Relaxed structures from a DFT study of O3 adsorbed on amorphous InGaZnO4 with 6.9 OH per nm²

They can include metastable forms and reference structures, such as a clean host or a free molecule. Learned potentials proposed many of the starting structures, and made any amorphous part.

A slab (Ga12H14In12O58Zn12), relaxed in r2SCAN+rVV10 with the first 49 atoms held:
108
Lattice="10.829 0 0 0.3179 10.7511 0 0 0 29" pbc="T T F"
H 6.159 1.301 5.038
H 9.985 6.903 5
O 6.706 1.677 5.732
H 1.831 8.44 5.737
O 10.09 6.826 5.95
H 6.772 5.285 6.134
O 8.868 9.608 6.05
O 2.513 8.651 6.381
H 3.297 10.146 6.561
Zn 3.717 7.121 6.902
Zn 6.086 3.032 7.03
O 6.423 4.947 6.963
O 2.601 5.678 7.016
In 7.698 0.346 7.124
Zn 0.766 6.134 7.088
Ga 9.493 8.29 7.071
O 3.888 10.652 7.162
O 5.386 7.717 7.442
O 4.489 2.702 8.114
O 0.259 7.92 8.051
O 1.716 3.176 8.243
Zn 1.709 9.127 8.236
Ga 4.83 9.322 8.173
O 7.258 2.042 8.269
In 2.622 1.39 8.402
H 9.552 5.044 8.396
O 10.501 5.272 8.447
O 8.415 7.617 8.45
O 6.345 10.305 8.376
In 3.377 4.463 8.578
In 6.727 6.307 8.645
O 9.246 10.389 8.787
O 0.994 0.127 8.881
O 3.435 8.629 9.243
In 5.629 1.426 9.6
O 8.09 4.944 9.619
O 4.987 5.459 9.582
Ga 10.218 0.599 9.681
O 9.913 2.411 9.734
Zn 8.079 2.971 9.749
In 10.23 7.105 9.838
In 7.68 9.351 9.783
In 0.573 3.853 9.89
O 3.678 0.929 10.12
O 2.184 5.177 10.183
Zn 4.381 7.154 10.381
O 6.287 7.765 10.385
O 6.467 2.804 10.964
Zn 2.419 8.977 10.968
O 0.558 8.513 10.881
O 6.57 0.069 10.967
O 1.547 2.36 11.126
O 10.403 5.539 11.204
Zn 5.667 4.559 11.278
Ga 8.681 4.988 11.427
O 8.761 8.32 11.45
O 9.97 0.338 11.524
Ga 2.902 1.189 11.88
O 3.292 7.307 11.904
Ga 7.11 7.564 12.071
Ga 10.272 9.333 12.096
O 8.938 3.328 12.203
O 7.194 5.733 12.222
In 2.308 5.421 12.276
O 3.064 10.101 12.32
In 10.763 2.161 12.448
In 6.501 1.224 12.609
O 4.301 4.652 12.688
O 4.437 1.711 12.894
O 5.979 8.447 13.204
Zn 4.071 8.6 13.173
O 1.619 1.289 13.463
O 0.99 4.02 13.515
O 1.173 6.579 13.736
Ga 4.797 3.293 13.812
O 10.728 9.565 13.863
O 6.645 2.872 14
Ga 8.424 3.35 13.998
O 7.748 10.695 13.996
H 5.784 5.821 14.139
H 1.695 7.247 14.23
Zn 1.815 10.248 14.205
O 9.733 2.096 14.43
O 9.095 4.969 14.604
O 8.269 7.798 14.556
Ga 6.97 9.16 14.608
Zn 9.182 0.316 14.744
Ga 0.166 5.268 14.698
O 2.847 8.646 14.713
O 6.078 5.589 15.03
In 1.557 2.521 15.1
O 3.635 3.209 15.284
Ga 7.789 6.16 15.267
Zn 10.016 8.404 15.287
H 3.278 8.731 15.571
H 3.761 3.938 15.903
O 1.372 0.635 16.001
O 10.805 6.782 15.966
O 6.021 9.284 16.131
O 0.843 4.184 16.163
O 9.767 10.022 16.369
H 0.655 0.433 16.614
H 6.048 8.462 16.631
H 0.325 4.19 16.974
H 9.053 9.983 17.013
O 8.007 6.181 17.117
O 10.295 6.48 17.333
O 9.069 7.081 17.486

A slab (Ga12H14In12O58Zn12), relaxed in r2SCAN+rVV10 with the first 49 atoms held:
108
Lattice="10.829 0 0 0.3179 10.7511 0 0 0 29" pbc="T T F"
H 6.159 1.301 5.038
H 9.985 6.903 5
O 6.706 1.677 5.732
H 1.831 8.44 5.737
O 10.09 6.826 5.95
H 6.772 5.285 6.134
O 8.868 9.608 6.05
O 2.513 8.651 6.381
H 3.297 10.146 6.561
Zn 3.717 7.121 6.902
Zn 6.086 3.032 7.03
O 6.423 4.947 6.963
O 2.601 5.678 7.016
In 7.698 0.346 7.124
Zn 0.766 6.134 7.088
Ga 9.493 8.29 7.071
O 3.888 10.652 7.162
O 5.386 7.717 7.442
O 4.489 2.702 8.114
O 0.259 7.92 8.051
O 1.716 3.176 8.243
Zn 1.709 9.127 8.236
Ga 4.83 9.322 8.173
O 7.258 2.042 8.269
In 2.622 1.39 8.402
H 9.552 5.044 8.396
O 10.501 5.272 8.447
O 8.415 7.617 8.45
O 6.345 10.305 8.376
In 3.377 4.463 8.578
In 6.727 6.307 8.645
O 9.246 10.389 8.787
O 0.994 0.127 8.881
O 3.435 8.629 9.243
In 5.629 1.426 9.6
O 8.09 4.944 9.619
O 4.987 5.459 9.582
Ga 10.218 0.599 9.681
O 9.913 2.411 9.734
Zn 8.079 2.971 9.749
In 10.23 7.105 9.838
In 7.68 9.351 9.783
In 0.573 3.853 9.89
O 3.678 0.929 10.12
O 2.184 5.177 10.183
Zn 4.381 7.154 10.381
O 6.287 7.765 10.385
O 6.467 2.804 10.964
Zn 2.419 8.977 10.968
O 0.568 8.501 10.884
O 6.589 0.079 10.97
O 1.542 2.357 11.108
O 10.397 5.531 11.21
Zn 5.68 4.579 11.291
Ga 8.676 4.969 11.446
O 8.773 8.32 11.44
O 9.966 0.338 11.519
Ga 2.897 1.192 11.86
O 3.298 7.323 11.902
Ga 7.124 7.549 12.083
Ga 10.284 9.333 12.089
O 8.894 3.288 12.209
O 7.182 5.721 12.213
In 2.302 5.434 12.278
O 3.048 10.107 12.326
In 10.748 2.18 12.422
In 6.541 1.262 12.596
O 4.257 4.612 12.65
O 4.446 1.651 12.876
O 6.01 8.509 13.166
Zn 4.107 8.607 13.154
O 1.626 1.329 13.433
O 0.967 4.067 13.516
Ga 4.727 3.246 13.751
O 1.334 6.588 13.841
O 10.814 9.613 13.832
O 6.591 2.945 13.99
Ga 8.4 3.342 14.036
O 7.428 0.058 14.086
Zn 1.897 10.289 14.187
H 1.865 7.275 14.297
O 9.777 2.1 14.402
O 9.119 4.94 14.511
O 8.358 7.943 14.477
Ga 7.003 9.196 14.572
Ga 0.197 5.357 14.743
O 2.93 8.693 14.736
Zn 9.238 0.313 14.754
In 1.495 2.563 15.075
O 3.615 3.178 15.263
Zn 10.256 8.423 15.257
Ga 8.455 6.378 15.48
H 3.441 8.793 15.549
H 3.7 3.933 15.857
O 10.276 6.669 15.942
O 1.425 0.673 15.989
O 5.921 9.083 16.024
O 0.944 4.271 16.176
O 8.176 2.367 16.441
O 10 10.055 16.358
H 0.649 0.417 16.508
O 7.03 6.032 16.498
O 6.99 1.929 16.644
H 6.529 6.848 16.63
H 5.938 9.879 16.565
H 0.461 4.307 17.006
H 9.349 10.076 17.065
O 6.904 0.785 17.188

A slab (Ga12H14In12O55Zn12), relaxed in r2SCAN+rVV10 with the first 49 atoms held:
105
Lattice="10.829 0 0 0.3179 10.7511 0 0 0 29" pbc="T T F"
H 6.159 1.301 5.038
H 9.985 6.903 5
O 6.706 1.677 5.732
H 1.831 8.44 5.737
O 10.09 6.826 5.95
H 6.772 5.285 6.134
O 8.868 9.608 6.05
O 2.513 8.651 6.381
H 3.297 10.146 6.561
Zn 3.717 7.121 6.902
Zn 6.086 3.032 7.03
O 6.423 4.947 6.963
O 2.601 5.678 7.016
In 7.698 0.346 7.124
Zn 0.766 6.134 7.088
Ga 9.493 8.29 7.071
O 3.888 10.652 7.162
O 5.386 7.717 7.442
O 4.489 2.702 8.114
O 0.259 7.92 8.051
O 1.716 3.176 8.243
Zn 1.709 9.127 8.236
Ga 4.83 9.322 8.173
O 7.258 2.042 8.269
In 2.622 1.39 8.402
H 9.552 5.044 8.396
O 10.501 5.272 8.447
O 8.415 7.617 8.45
O 6.345 10.305 8.376
In 3.377 4.463 8.578
In 6.727 6.307 8.645
O 9.246 10.389 8.787
O 0.994 0.127 8.881
O 3.435 8.629 9.243
In 5.629 1.426 9.6
O 8.09 4.944 9.619
O 4.987 5.459 9.582
Ga 10.218 0.599 9.681
O 9.913 2.411 9.734
Zn 8.079 2.971 9.749
In 10.23 7.105 9.838
In 7.68 9.351 9.783
In 0.573 3.853 9.89
O 3.678 0.929 10.12
O 2.184 5.177 10.183
Zn 4.381 7.154 10.381
O 6.287 7.765 10.385
O 6.467 2.804 10.964
Zn 2.419 8.977 10.968
O 0.572 8.496 10.885
O 6.573 0.075 10.959
O 1.543 2.363 11.117
O 10.398 5.535 11.216
Zn 5.68 4.585 11.289
Ga 8.673 4.981 11.433
O 8.777 8.325 11.405
O 9.973 0.342 11.519
Ga 2.891 1.193 11.857
O 3.297 7.321 11.907
Ga 7.145 7.562 12.13
Ga 10.271 9.335 12.07
O 8.902 3.288 12.176
O 7.179 5.719 12.214
In 2.306 5.434 12.272
O 3.031 10.113 12.326
In 10.751 2.173 12.43
In 6.518 1.254 12.583
O 4.259 4.609 12.655
O 4.436 1.648 12.883
Zn 4.088 8.626 13.146
O 5.98 8.528 13.199
O 1.631 1.342 13.456
O 0.954 4.066 13.518
Ga 4.718 3.24 13.756
O 1.338 6.581 13.844
O 10.81 9.614 13.815
O 7.478 0.019 13.961
O 6.584 2.929 14.02
Ga 8.386 3.313 13.972
O 8.34 7.824 14.188
Zn 1.869 10.295 14.157
H 1.857 7.283 14.289
O 9.745 2.105 14.432
O 9.111 4.878 14.534
Ga 7.085 9.186 14.538
Zn 9.231 0.317 14.741
Ga 0.193 5.35 14.729
O 2.896 8.704 14.739
In 1.478 2.57 15.083
Zn 10.239 8.412 15.187
O 3.594 3.212 15.264
Ga 8.438 6.385 15.339
H 3.319 8.798 15.599
H 3.622 4.021 15.786
O 10.228 6.678 15.89
O 1.338 0.686 15.998
O 0.959 4.302 16.181
O 6.582 9.216 16.265
O 9.704 9.946 16.317
O 6.987 6.295 16.402
H 0.64 0.476 16.629
H 6.502 8.301 16.573
H 8.857 9.816 16.767
H 0.48 4.348 17.014
H 7.064 5.653 17.111
